Relaxed crystal structures

Ir8Si (Cmmm), relaxed in r2SCAN:
{"group": "Cmmm", "cell": {"a": 3.889, "b": 17.177, "c": 3.881}, "sites": [["Si", "2a", 0, 0, 0], ["Ir", "4i", 0, 0.4165, 0], ["Ir", "4j", 0, 0.0832, 0.5], ["Ir", "4i", 0, 0.1971, 0], ["Ir", "4j", 0, 0.3064, 0.5]]}

Ir16Si9 (Fm-3m), relaxed in PBEsol:
{"group": "Fm-3m", "cell": {"a": 11.275}, "sites": [["Si", "4a", 0, 0, 0], ["Si", "24e", 0.2562, 0, 0], ["Si", "8c", 0.25, 0.25, 0.25], ["Ir", "32f", 0.1249, 0.1249, 0.1249], ["Ir", "32f", 0.3735, 0.3735, 0.3735]]}

Ir7Si4 (R-3m), relaxed in r2SCAN:
{"group": "R-3m", "cell": {"a": 3.983, "c": 34.684}, "sites": [["Ir", "3a", 0, 0, 0], ["Ir", "6c", 0, 0, 0.1431], ["Ir", "6c", 0, 0, 0.2853], ["Ir", "6c", 0, 0, 0.4307], ["Si", "6c", 0, 0, 0.213], ["Si", "6c", 0, 0, 0.363]]}

Ir3Si4 (I4122), relaxed in PBEsol:
{"group": "I4_122", "cell": {"a": 5.517, "c": 13.601}, "sites": [["Ir", "4a", 0, 0, 0], ["Ir", "8c", 0, 0, 0.3465], ["Si", "8d", 0.3269, 0.3269, 0], ["Si", "8f", 0.8534, 0.25, 0.125]]}
